Relaxed surfaces of Ge8Se7S (P-1)

Miller indices refer to the conventional cell with roughly a = 8.9 Å, b = 8.9 Å, c = 11.9 Å, alpha = 74.1°, beta = 73.8°, gamma = 62.0°. A slab's termination, or an adsorbate's site, needn't be the most stable one. Unless it was free, the lattice is the bulk crystal's, which may come from another functional.

A (001) slab with CO added as an adsorbate (CGe16OS2Se14), relaxed in r2SCAN+rVV10 with the first 16 atoms held:
34
Lattice="4.1106 7.7861 0 -8.8046 0 0 0 0 22.1035" pbc="T T F"
Ge -1.711 1.014 5.749
Ge 1.516 2.958 5.746
Ge -4.064 4.909 5.763
Ge -0.856 6.895 5.791
Se -8.011 0.513 5.931
Se -4.788 2.459 5.924
Se -1.564 4.437 5.962
Se 1.648 6.371 5.96
S -1.137 7.367 8.123
Se -1.998 1.474 8.205
Se 1.237 3.434 8.212
Se -4.335 5.376 8.222
Ge -7.636 0.024 8.407
Ge -4.526 1.9 8.402
Ge -1.27 3.923 8.436
Ge 1.966 5.88 8.435
Ge -6.593 1.952 11.205
Ge -3.488 3.817 11.207
Ge -0.164 5.74 11.178
Ge 3.069 7.711 11.156
Se -3.549 0.404 11.39
Se -0.317 2.374 11.405
Se -2.669 6.248 11.388
S -5.873 4.268 11.494
Se 3.363 7.201 13.626
Se -6.327 1.385 13.682
Se -3.113 3.326 13.684
Se 0.138 5.262 13.654
Ge -6.162 4.748 13.832
Ge -2.943 6.724 13.844
Ge -3.83 0.878 13.853
Ge -0.61 2.829 13.864
C 1.952 6.827 16.694
O -2.058 0.012 17.258
